Relaxed structures from a DFT study of interstitial H in amorphous In-Ga-Zn oxide (In:Ga:Zn = 5:1:3)

They can include metastable forms and reference structures, such as a clean host or a free molecule. Learned potentials proposed many of the starting structures, and made any amorphous part.

A periodic cell (Ga8HIn40O96Zn24, charge +1), relaxed in HSE06:
169
Lattice="12.9704 0 0 0 12.9704 0 0 0 12.9704" pbc="T T T"
O 10.723 6.991 0.039
O 5.784 4.184 0.072
O 10.357 2.777 0.227
O 0.298 4.523 0.206
In 11.119 4.906 0.523
O 10.681 10.053 0.549
Zn 12.201 11.325 0.497
Zn 4.112 4.398 0.939
O 2.997 6.051 1.001
O 11.037 12.868 1
O 2.275 0.68 1.137
Zn 4.309 0.703 1.112
O 7.558 1.475 1.069
In 1.141 2.732 1.094
In 4.132 7.831 1.137
In 7.469 4.419 1.158
O 5.922 8.965 1.212
In 2.793 11.123 1.239
O 2.605 9.114 1.522
O 4.743 11.793 1.5
Zn 7.558 7.909 1.63
Zn 9.319 2.119 1.709
O 0.688 11.144 1.754
In 6.545 10.762 1.976
In 0.619 8.983 2.236
O 7.343 6.165 2.281
Ga 10.264 9.782 2.264
O 10.53 5.318 2.513
O 12.937 1.796 2.645
O 8.502 9.329 2.648
O 8.119 3.426 2.791
O 4.453 4.444 2.85
In 11.451 0.27 2.92
O 4.883 1.371 2.889
O 1.853 3.799 2.881
O 0.692 6.995 2.872
Zn 6.935 1.608 2.967
In 1.449 0.202 3.053
In 2.45 5.857 3.115
O 11.576 8.809 3.116
O 7.014 12.449 3.062
O 4.327 7.182 3.18
O 9.761 1.28 3.445
Zn 5.746 5.786 3.396
O 10.425 11.284 3.376
O 2.936 11.8 3.47
In 3.618 2.787 3.783
In 11.782 6.518 3.754
In 4.91 12.395 3.85
In 8.904 5.044 4.017
O 5.543 10.34 4.035
In 8.705 12.374 4.161
O 12.842 12.453 4.268
In 0.445 3.013 4.434
O 0.877 9.689 4.398
O 2.077 1.545 4.537
O 12.282 4.698 4.741
In 4.825 8.475 4.72
In 8.681 8.812 4.713
O 6.854 5.14 4.83
O 9.742 6.891 4.83
In 11.937 10.481 4.771
O 7.345 1.46 4.98
O 6.863 7.996 5.026
Zn 2.314 10.929 5.04
O 2.272 6.303 5.196
O 8.081 10.754 5.445
In 9.933 1.908 5.578
O 4.511 3.085 5.641
In 1.396 8.111 5.622
O 10.023 12.803 5.677
O 8.963 3.71 5.781
O 12.494 7.186 5.782
O 3.299 9.424 5.79
O 12.061 1.996 5.877
In 6.634 3.294 5.853
O 10.362 9.494 5.88
Zn 6.218 10.725 5.963
O 5.21 12.517 5.952
O 1.505 3.687 6.226
In 0.165 0.274 6.27
In 6.706 6.52 6.478
O 4.731 7.229 6.507
Zn 10.742 7.622 6.515
Zn 6.876 0.462 6.647
In 0.13 5.246 6.596
O 2.04 12.156 6.582
O 12.374 11.308 6.703
Ga 3.12 3.14 6.839
Zn 3.243 6.099 6.867
In 9.642 11.225 6.935
Zn 3.788 12.9 7.296
O 6.745 4.718 7.543
O 1.54 8.884 7.604
O 6.869 2.103 7.727
O 5.724 10.015 7.721
O 9.787 1.79 7.802
O 7.908 12.214 7.835
O 2.988 1.659 7.886
Zn 8.519 3.37 7.854
In 3.724 9.303 7.903
O 3.572 4.547 8.008
In 0.996 10.894 7.962
O 11.858 4.481 8.12
O 1.371 6.234 8.07
O 7.732 7.389 8.091
O 0.175 0.944 8.396
In 11.664 2.458 8.41
O 10.778 7.576 8.377
O 10.44 11.739 8.722
Zn 5.27 4.578 8.824
Zn 6.367 8.45 8.884
O 4.965 12.833 8.925
O 2.812 10.91 9.13
Ga 1.681 1.697 9.165
In 0.63 7.88 9.231
O 4.516 7.906 9.231
In 6.592 11.342 9.247
Zn 6.019 1.482 9.346
O 9.199 4.379 9.327
Zn 2.07 4.902 9.331
Zn 7.851 5.829 9.316
In 9.236 0.349 9.38
Zn 9.314 8.449 9.425
In 10.94 5.782 9.535
O 0.164 10.064 9.692
O 1.069 3.312 9.79
O 7.674 9.567 10.082
O 7.321 0.168 10.311
O 10.64 1.781 10.345
O 4.936 2.906 10.319
O 6.249 5.356 10.286
In 11.491 11.135 10.333
O 9.202 6.792 10.46
O 12.386 7.012 10.608
In 3.901 12.178 10.625
O 2.559 0.986 10.681
Ga 3.636 7.375 10.754
O 2.045 8.324 10.781
Zn 1.812 10.205 10.845
O 5.332 10.735 10.838
O 2.858 5.698 10.904
O 10.546 9.329 10.97
In 9.472 3.428 11.235
O 7.58 2.615 11.348
Ga 6.255 3.873 11.315
O 11.272 4.524 11.276
O 9.852 12.253 11.334
Zn 12.917 3.51 11.366
Ga 3.746 2.189 11.549
O 12.637 12.169 11.729
Ga 11.672 8.114 11.916
In 6.267 9.338 12.002
O 4.757 7.86 12.11
O 2.509 11.492 12.099
Zn 1.331 0.197 12.2
O 4.876 0.812 12.207
In 11.232 0.908 12.217
Ga 9.041 6.842 12.243
In 9.128 10.437 12.178
In 7.08 0.527 12.331
O 0.193 1.833 12.376
Zn 1.876 5.426 12.511
H 0.952 8.498 12.474
O 8.784 5.063 12.69
O 8.102 8.35 12.718
O 2.946 3.209 12.844
O 0.135 8.771 12.925
O 7.359 11.223 12.954

A periodic cell (Ga8HIn40O96Zn24, charge -1), relaxed in r2SCAN:
169
Lattice="12.9704 0 0 0 12.9704 0 0 0 12.9704" pbc="T T T"
O 10.764 7.06 0.069
O 10.387 2.785 0.23
O 0.334 4.533 0.218
Zn 12.207 11.237 0.444
In 11.154 4.944 0.51
O 10.551 10.102 0.485
Zn 4.128 4.339 0.902
O 2.999 5.982 1.009
O 11.046 12.821 0.998
O 2.322 0.682 1.103
Zn 4.358 0.684 1.132
O 7.56 1.53 1.055
In 1.203 2.727 1.077
In 7.401 4.38 1.122
In 4.119 7.777 1.145
O 5.908 8.918 1.23
In 2.836 11.098 1.244
O 4.779 11.76 1.482
Zn 7.566 7.878 1.612
O 2.611 9.088 1.567
Zn 9.332 2.161 1.707
O 0.719 11.244 1.748
In 6.585 10.729 1.981
In 0.565 9.027 2.112
Ga 10.211 9.87 2.212
O 7.384 6.144 2.28
O 10.513 5.331 2.482
O 0.004 1.813 2.616
O 8.454 9.37 2.595
O 4.851 4.183 2.671
O 0.589 7.005 2.702
O 8.126 3.422 2.768
In 11.456 0.285 2.901
O 4.906 1.304 2.913
Zn 6.918 1.638 2.947
O 1.983 3.837 2.86
In 1.468 0.16 3.022
O 7.019 12.459 3.032
In 2.325 5.928 3.083
O 11.52 8.863 3.055
O 4.298 7.081 3.181
O 9.783 1.338 3.435
Zn 5.746 5.745 3.382
O 10.388 11.314 3.393
O 2.959 11.752 3.47
In 11.742 6.54 3.712
In 3.711 2.81 3.758
In 8.887 5.069 3.946
In 4.925 12.365 3.885
O 5.568 10.317 4.045
In 8.681 12.458 4.184
O 12.836 12.46 4.242
O 0.88 9.664 4.303
In 0.52 2.999 4.408
O 2.147 1.552 4.458
O 12.321 4.672 4.638
In 4.862 8.439 4.702
In 8.742 8.871 4.671
In 11.961 10.474 4.749
O 6.882 5.123 4.793
O 9.73 6.893 4.84
O 6.947 8.004 4.901
O 7.327 1.441 4.966
Zn 2.323 10.861 5.037
O 2.22 6.266 5.174
O 8.109 10.79 5.447
In 9.971 1.974 5.58
In 1.367 8.103 5.615
O 4.522 3.162 5.651
O 12.448 7.145 5.665
O 10.037 12.873 5.673
O 8.959 3.746 5.778
O 3.278 9.335 5.803
O 12.086 2.045 5.856
In 6.658 3.307 5.86
O 10.39 9.484 5.884
Zn 6.248 10.691 5.989
O 5.199 12.467 5.997
In 0.116 0.291 6.241
O 1.494 3.65 6.251
O 4.941 7.069 6.312
In 6.933 6.546 6.398
Zn 10.789 7.637 6.527
O 1.95 12.182 6.458
In 0.053 5.197 6.558
Zn 6.844 0.458 6.652
O 12.245 11.376 6.697
Zn 3.334 6.194 6.794
Ga 3.131 3.153 6.864
In 9.72 11.267 6.923
O 0.978 9.007 7.404
Zn 3.708 12.707 7.357
O 6.83 4.772 7.543
O 6.862 2.114 7.72
H 2.822 7.491 7.746
O 5.766 9.943 7.715
O 9.779 1.809 7.809
O 7.911 12.23 7.816
O 3.018 1.632 7.877
Zn 8.538 3.399 7.879
O 11.693 4.424 8.03
O 3.533 4.629 7.992
O 7.965 7.446 8.034
In 3.73 9.11 7.983
In 0.945 10.966 7.968
O 0.914 6.14 8.215
O 0.186 0.888 8.415
O 10.991 7.63 8.4
In 11.679 2.43 8.475
Zn 5.256 4.815 8.731
O 2.956 11.008 8.682
O 10.433 11.8 8.74
Zn 6.575 8.476 8.862
O 4.943 12.819 8.957
In 0.436 7.986 9.118
Ga 1.705 1.673 9.154
In 6.574 11.358 9.227
Zn 5.931 1.489 9.301
Zn 1.978 4.977 9.293
Zn 7.926 5.872 9.296
O 4.846 7.785 9.279
In 9.192 0.39 9.384
O 9.226 4.4 9.354
Zn 9.466 8.482 9.416
In 11.072 5.792 9.554
O 1.046 3.294 9.746
O 0.221 10.182 9.783
O 7.798 9.655 10.098
O 6.302 5.378 10.217
O 7.278 0.191 10.291
O 4.9 2.902 10.281
O 2.256 8.507 10.264
In 11.501 11.211 10.343
O 10.655 1.805 10.36
O 9.291 6.818 10.441
In 3.706 11.925 10.467
Ga 3.673 7.388 10.646
O 2.562 0.903 10.669
O 12.458 7.09 10.723
O 5.284 10.645 10.763
O 2.832 5.743 10.859
O 10.577 9.366 10.925
In 9.484 3.459 11.248
Ga 6.241 3.871 11.214
O 7.587 2.634 11.349
O 11.332 4.53 11.278
O 9.811 12.313 11.333
Zn 12.968 3.501 11.372
Zn 1.414 9.802 11.437
Ga 3.765 2.123 11.528
O 12.629 12.236 11.75
Ga 11.739 8.238 11.991
In 6.205 9.311 12.011
In 9.041 10.436 12.031
O 4.653 7.882 12.114
O 2.451 11.363 12.086
Zn 1.354 0.161 12.218
In 11.239 0.923 12.244
Ga 9.094 6.86 12.234
In 7.07 0.538 12.321
O 4.919 0.867 12.277
O 0.229 1.838 12.372
Zn 1.896 5.421 12.468
O 8.837 5.08 12.715
O 8.058 8.315 12.681
O 2.939 3.221 12.765
O 0.114 9.193 12.832
O 5.772 4.335 12.905
O 7.295 11.21 12.915

A periodic cell (Ga8HIn40O96Zn24, charge -1), relaxed in HSE06:
169
Lattice="12.9704 0 0 0 12.9704 0 0 0 12.9704" pbc="T T T"
O 10.781 7.046 0.043
O 10.393 2.789 0.219
O 0.335 4.53 0.212
Zn 12.195 11.243 0.447
In 11.155 4.936 0.501
O 10.525 10.136 0.501
Zn 4.135 4.342 0.908
O 3.013 5.997 1.027
O 11.075 12.851 1.003
O 2.312 0.671 1.101
Zn 4.345 0.668 1.145
O 7.601 1.42 1.084
In 1.205 2.727 1.068
In 7.426 4.448 1.117
In 4.114 7.798 1.16
O 5.905 8.929 1.245
In 2.819 11.096 1.241
O 4.757 11.742 1.485
Zn 7.572 7.907 1.616
O 2.599 9.092 1.564
Zn 9.326 2.154 1.693
O 0.721 11.229 1.739
In 6.567 10.74 1.978
In 0.557 9.023 2.114
Ga 10.212 9.879 2.224
O 7.383 6.171 2.289
O 10.525 5.318 2.472
O 0.021 1.819 2.605
O 8.464 9.376 2.622
O 8.123 3.443 2.728
O 4.828 4.189 2.689
O 0.593 7.007 2.716
In 11.466 0.308 2.904
O 4.897 1.292 2.924
Zn 6.912 1.622 2.939
O 1.987 3.845 2.852
In 1.471 0.169 3.017
O 11.531 8.881 3.042
In 2.325 5.929 3.089
O 7.006 12.425 3.069
O 4.305 7.094 3.186
O 9.786 1.333 3.434
Zn 5.747 5.74 3.378
O 10.401 11.332 3.392
O 2.954 11.768 3.471
In 11.747 6.511 3.707
In 3.712 2.806 3.757
In 8.883 5.068 3.946
In 4.917 12.358 3.894
O 5.542 10.31 4.057
In 8.695 12.444 4.163
O 12.843 12.472 4.231
O 0.86 9.665 4.31
O 2.15 1.562 4.438
In 0.529 2.998 4.392
O 12.334 4.657 4.64
In 4.842 8.44 4.706
In 8.735 8.852 4.68
In 11.959 10.494 4.745
O 6.885 5.14 4.803
O 9.731 6.893 4.795
O 7.297 1.467 4.951
O 6.93 8.028 4.956
Zn 2.305 10.865 5.023
O 2.248 6.309 5.164
O 8.127 10.787 5.44
In 9.987 1.975 5.57
O 4.519 3.163 5.641
O 12.447 7.1 5.646
In 1.341 8.104 5.609
O 9.989 12.886 5.68
O 12.092 2.019 5.791
In 6.652 3.312 5.845
O 8.966 3.73 5.756
O 3.251 9.339 5.793
O 10.392 9.496 5.867
Zn 6.267 10.691 5.973
O 5.204 12.465 5.992
In 0.12 0.297 6.247
O 1.505 3.661 6.224
In 6.883 6.552 6.418
O 4.909 7.141 6.378
Zn 10.827 7.666 6.514
O 1.938 12.18 6.473
Zn 6.855 0.467 6.636
In 0.057 5.178 6.559
O 12.245 11.403 6.685
Zn 3.294 6.224 6.832
Ga 3.131 3.163 6.852
In 9.711 11.273 6.91
Zn 3.71 12.717 7.341
O 0.79 8.973 7.361
O 6.82 4.757 7.518
O 6.85 2.115 7.714
O 5.808 9.955 7.718
O 9.789 1.8 7.811
H 2.772 7.602 7.771
O 7.906 12.233 7.822
O 3.015 1.646 7.869
Zn 8.526 3.38 7.869
In 3.83 9.099 7.928
In 0.949 10.908 7.93
O 3.547 4.631 7.981
O 7.921 7.414 8.045
O 11.742 4.416 8.066
O 0.999 6.134 8.164
O 0.18 0.956 8.4
O 10.927 7.581 8.383
In 11.65 2.436 8.509
Zn 5.273 4.758 8.731
O 2.958 10.94 8.652
O 10.412 11.756 8.738
Zn 6.594 8.492 8.899
O 4.926 12.798 8.963
In 0.514 7.954 9.121
Ga 1.712 1.688 9.156
In 6.58 11.37 9.237
Zn 5.919 1.47 9.29
O 9.228 4.376 9.35
Zn 2.011 4.97 9.308
Zn 7.926 5.852 9.296
O 4.852 7.822 9.316
In 9.202 0.364 9.38
Zn 9.469 8.469 9.426
In 11.051 5.79 9.549
O 1.104 3.301 9.793
O 0.232 10.197 9.766
O 7.807 9.671 10.108
O 6.31 5.336 10.215
O 7.29 0.205 10.294
O 4.912 2.883 10.299
O 2.225 8.49 10.325
In 11.505 11.194 10.331
O 10.642 1.794 10.367
O 9.282 6.803 10.445
In 3.678 11.864 10.425
O 2.576 0.885 10.658
O 12.45 7.089 10.674
Ga 3.676 7.414 10.667
O 5.301 10.666 10.772
O 2.838 5.767 10.875
O 10.581 9.364 10.935
Ga 6.24 3.855 11.239
In 9.49 3.457 11.251
O 11.328 4.527 11.267
O 9.825 12.299 11.319
O 7.601 2.643 11.407
Zn 0.001 3.503 11.378
Ga 3.764 2.103 11.536
Zn 1.383 9.814 11.45
O 12.62 12.228 11.74
Ga 11.75 8.22 11.963
In 6.204 9.335 12.033
In 9.046 10.443 12.032
O 4.65 7.918 12.136
O 2.458 11.36 12.076
Zn 1.352 0.156 12.204
In 11.246 0.918 12.24
Ga 9.104 6.869 12.232
In 7.067 0.566 12.313
O 4.947 0.909 12.318
O 0.227 1.833 12.372
Zn 1.908 5.441 12.491
O 8.854 5.092 12.714
O 8.052 8.304 12.681
O 2.95 3.206 12.778
O 0.093 9.177 12.835
O 5.791 4.341 12.927
O 7.294 11.179 12.917

A periodic cell (Ga8HIn40O96Zn24, charge -1), relaxed in r2SCAN:
169
Lattice="12.9704 0 0 0 12.9704 0 0 0 12.9704" pbc="T T T"
O 10.812 7.017 0.005
O 5.824 4.221 0.053
O 10.367 2.768 0.23
O 0.331 4.521 0.22
Zn 12.144 11.242 0.41
In 11.165 4.897 0.478
O 10.53 10.081 0.455
Zn 4.179 4.394 0.967
O 2.99 6.013 0.984
O 10.942 12.81 0.953
O 2.328 0.732 1.142
O 7.549 1.524 1.113
In 1.17 2.724 1.089
In 7.553 4.376 1.106
In 4.069 7.821 1.116
Zn 4.361 0.729 1.181
O 5.88 8.946 1.215
In 2.822 11.135 1.254
O 4.777 11.8 1.511
Zn 7.515 7.859 1.577
O 2.573 9.13 1.573
Zn 9.332 2.113 1.705
O 0.664 11.305 1.694
In 0.509 9.047 2.038
In 6.57 10.753 1.976
Ga 10.209 9.724 2.171
O 7.375 6.123 2.279
O 10.494 5.289 2.459
O 12.904 1.796 2.597
O 8.429 9.329 2.602
In 11.438 0.246 2.839
O 8.126 3.426 2.818
O 11.484 8.591 2.837
O 1.861 3.744 2.903
O 4.457 4.392 2.882
In 1.405 0.157 2.998
O 4.887 1.37 2.975
Zn 6.943 1.641 3.027
O 0.807 7.11 2.991
In 2.502 5.777 3.093
O 4.356 7.109 3.129
O 7.006 12.473 3.063
O 10.431 11.194 3.341
O 9.746 1.258 3.423
Zn 5.773 5.731 3.374
O 2.93 11.784 3.429
In 11.731 6.513 3.645
In 3.581 2.748 3.875
In 4.894 12.38 3.893
In 8.883 5.04 4.024
O 5.56 10.349 4.054
In 8.72 12.336 4.111
O 0.675 9.795 4.172
O 12.783 12.525 4.262
In 0.405 2.984 4.412
O 1.993 1.474 4.561
O 12.29 4.696 4.65
In 4.819 8.469 4.618
In 8.71 8.815 4.668
O 6.844 5.176 4.866
O 9.702 6.883 4.851
In 11.896 10.633 4.882
Zn 2.244 10.823 4.939
O 7.355 1.517 5.024
O 6.866 8.021 4.969
In 1.28 8.006 5.066
O 2.227 6.132 5.185
O 3.051 9.148 5.426
O 8.089 10.735 5.415
In 9.887 1.885 5.563
O 12.443 7.143 5.624
O 10.028 12.762 5.635
O 4.503 3.117 5.702
O 8.96 3.734 5.829
O 12.018 2.041 5.869
O 10.377 9.474 5.892
In 6.609 3.374 5.952
Zn 6.246 10.712 5.993
O 5.211 12.473 6.002
In 0.295 0.371 6.208
O 1.512 3.614 6.262
O 2.067 12.077 6.406
In 0.212 5.272 6.494
In 6.81 6.634 6.484
O 4.761 7.287 6.499
Zn 10.79 7.612 6.488
Zn 6.83 0.504 6.651
O 12.326 11.476 6.771
Zn 3.192 6.193 6.853
In 9.579 11.226 6.934
Ga 3.151 3.199 6.966
O 0.973 9.003 7.201
H 1.951 8.92 7.27
Zn 3.685 12.822 7.353
O 6.761 4.91 7.635
O 9.816 1.756 7.783
O 6.875 2.165 7.758
O 6.008 9.89 7.758
O 7.869 12.271 7.814
O 3.07 1.669 7.925
Zn 8.571 3.324 7.878
In 4.058 9 7.869
O 3.621 4.674 8.042
O 1.4 6.281 8.027
In 0.989 11.038 8.009
O 11.943 4.518 8.059
O 8.054 7.49 8.072
O 0.154 0.943 8.306
In 11.742 2.482 8.314
O 11.164 7.563 8.347
O 10.288 11.59 8.774
Zn 5.225 5.276 8.909
O 4.947 12.807 8.934
In 0.491 7.94 9.061
Zn 6.672 8.426 9.05
O 2.187 12.29 9.117
Ga 1.755 1.344 9.201
O 4.93 7.451 9.249
Zn 5.886 1.526 9.307
O 9.32 4.357 9.289
Zn 2.006 4.835 9.289
Zn 7.99 5.806 9.253
Zn 9.616 8.39 9.332
In 6.548 11.389 9.272
In 9.219 0.35 9.383
In 11.118 5.742 9.568
O 1.117 3.158 9.723
O 0.202 10.039 9.714
O 2.276 8.515 10.223
O 7.278 0.211 10.306
O 10.664 1.769 10.317
O 7.663 9.687 10.269
In 11.519 11.143 10.305
O 4.947 2.932 10.363
O 6.462 5.412 10.379
O 9.355 6.78 10.405
Ga 3.653 7.376 10.639
In 3.692 12.118 10.573
O 12.538 7.016 10.671
O 5.125 10.643 10.706
O 2.829 5.722 10.835
O 2.602 1.058 10.909
O 10.575 9.297 10.879
In 9.531 3.418 11.207
Zn 0.05 3.421 11.305
Ga 6.291 3.866 11.276
O 11.38 4.462 11.258
O 9.822 12.265 11.305
O 7.639 2.63 11.412
Zn 1.44 9.825 11.402
Ga 3.809 2.238 11.639
O 12.62 12.2 11.705
Ga 11.787 8.179 11.922
In 6.16 9.399 12.016
In 9.025 10.402 12.005
O 4.628 7.932 12.084
O 2.429 11.367 12.134
Zn 1.334 0.16 12.245
In 11.219 0.897 12.2
Ga 9.12 6.871 12.2
In 7.084 0.579 12.342
O 4.949 0.906 12.336
O 0.187 1.808 12.406
Zn 1.926 5.345 12.456
O 8.895 5.081 12.664
O 8.06 8.285 12.687
O 0.125 9.162 12.78
O 2.949 3.317 12.86
O 7.278 11.216 12.914

A periodic cell (Ga8HIn40O96Zn24, charge -1), relaxed in HSE06:
169
Lattice="12.9704 0 0 0 12.9704 0 0 0 12.9704" pbc="T T T"
O 5.848 4.261 0.081
O 10.375 2.772 0.228
O 0.331 4.505 0.219
Zn 12.127 11.238 0.397
In 11.169 4.876 0.467
O 10.506 10.089 0.457
O 10.961 12.824 0.948
Zn 4.194 4.387 0.989
O 3.013 6.016 1.012
In 1.164 2.718 1.084
In 7.577 4.452 1.111
In 4.065 7.834 1.144
O 2.313 0.741 1.161
Zn 4.344 0.721 1.218
O 7.576 1.404 1.153
O 5.876 8.954 1.234
In 2.795 11.136 1.251
O 4.744 11.787 1.529
Zn 7.523 7.886 1.578
O 2.556 9.134 1.55
Zn 9.316 2.107 1.684
O 0.656 11.294 1.684
In 0.501 9.042 2.028
In 6.54 10.767 1.969
Ga 10.223 9.692 2.167
O 7.376 6.152 2.299
O 10.508 5.271 2.455
O 12.906 1.804 2.598
O 8.45 9.328 2.63
In 11.445 0.26 2.825
O 8.133 3.439 2.78
O 11.494 8.532 2.766
O 1.874 3.73 2.906
O 4.454 4.389 2.909
In 1.401 0.165 2.998
O 4.877 1.348 3.019
Zn 6.95 1.608 3.043
O 0.825 7.103 2.981
In 2.515 5.763 3.105
O 4.361 7.115 3.147
O 6.993 12.428 3.118
O 10.466 11.168 3.33
O 9.73 1.214 3.408
Zn 5.776 5.732 3.391
O 2.911 11.792 3.431
In 11.742 6.496 3.621
In 3.578 2.741 3.888
In 4.873 12.356 3.913
In 8.89 5.029 4.029
O 5.525 10.337 4.088
In 8.751 12.253 4.066
O 0.619 9.794 4.164
O 12.777 12.549 4.25
In 0.402 2.987 4.403
O 1.97 1.476 4.569
O 12.324 4.701 4.641
In 4.805 8.461 4.65
In 8.706 8.799 4.678
O 9.701 6.882 4.833
O 6.862 5.181 4.879
In 11.892 10.678 4.914
Zn 2.219 10.803 4.923
O 7.362 1.565 5.038
In 1.26 7.996 5.016
O 6.864 8.033 5
O 2.224 6.129 5.186
O 3.002 9.112 5.358
O 8.084 10.716 5.421
In 9.824 1.847 5.523
O 12.449 7.13 5.592
O 9.994 12.732 5.618
O 4.496 3.132 5.7
O 11.987 2.018 5.839
O 8.991 3.728 5.812
O 10.375 9.493 5.893
In 6.593 3.395 5.963
Zn 6.24 10.71 6.011
O 5.228 12.487 6
In 0.352 0.388 6.187
O 1.506 3.608 6.264
O 2.094 12.073 6.395
In 0.246 5.289 6.477
In 6.802 6.649 6.497
O 4.768 7.318 6.526
Zn 10.813 7.622 6.457
Zn 6.839 0.521 6.651
O 12.38 11.518 6.765
Zn 3.193 6.235 6.856
In 9.529 11.23 6.938
Ga 3.152 3.224 6.97
H 1.943 8.927 7.192
O 0.97 9.001 7.187
Zn 3.697 12.842 7.338
O 6.76 4.93 7.628
O 9.809 1.735 7.759
O 6.864 2.185 7.754
O 6.028 9.917 7.795
O 7.859 12.28 7.842
O 3.094 1.691 7.923
Zn 8.583 3.309 7.862
In 4.05 9.07 7.94
O 11.976 4.512 8.032
O 3.636 4.698 8.031
O 1.41 6.29 8.023
In 1.017 11.024 7.993
In 11.732 2.488 8.107
O 8.05 7.492 8.093
O 0.192 1.038 8.248
O 11.182 7.51 8.313
O 10.313 11.598 8.739
Zn 5.232 5.322 8.912
O 4.933 12.817 8.944
In 0.525 7.945 9.055
Zn 6.683 8.452 9.062
O 2.133 12.325 9.113
Ga 1.772 1.392 9.197
Zn 5.867 1.542 9.303
O 9.331 4.336 9.277
Zn 2.05 4.865 9.306
Zn 8.002 5.786 9.253
O 4.928 7.476 9.282
Zn 9.671 8.322 9.306
In 6.527 11.415 9.306
In 9.227 0.325 9.397
In 11.142 5.706 9.552
O 0.192 10.038 9.688
O 1.213 3.182 9.778
O 7.281 0.233 10.322
O 10.589 1.726 10.349
O 2.26 8.512 10.258
O 7.595 9.716 10.33
In 11.496 11.109 10.294
O 4.955 2.932 10.398
O 6.474 5.401 10.38
O 9.383 6.743 10.399
In 3.635 12.097 10.53
O 12.539 7.011 10.63
Ga 3.655 7.401 10.669
O 5.093 10.684 10.729
O 2.624 1.046 10.912
O 2.844 5.748 10.865
O 10.563 9.266 10.866
In 9.537 3.404 11.199
O 11.385 4.439 11.24
Zn 0.053 3.396 11.291
Ga 6.285 3.88 11.304
O 9.818 12.194 11.287
Zn 1.411 9.829 11.41
O 7.641 2.66 11.475
Ga 3.805 2.235 11.658
O 12.595 12.184 11.682
Ga 11.796 8.152 11.896
In 6.133 9.435 12.033
In 9.004 10.371 12.009
O 4.614 7.974 12.115
O 2.411 11.374 12.134
Zn 1.316 0.153 12.223
In 11.211 0.878 12.185
Ga 9.141 6.868 12.188
In 7.068 0.632 12.338
O 4.97 0.976 12.408
O 0.177 1.792 12.407
Zn 1.949 5.336 12.488
O 8.915 5.085 12.662
O 8.071 8.261 12.688
O 0.103 9.148 12.772
O 2.953 3.318 12.881
O 7.263 11.178 12.933
O 10.836 6.988 12.95
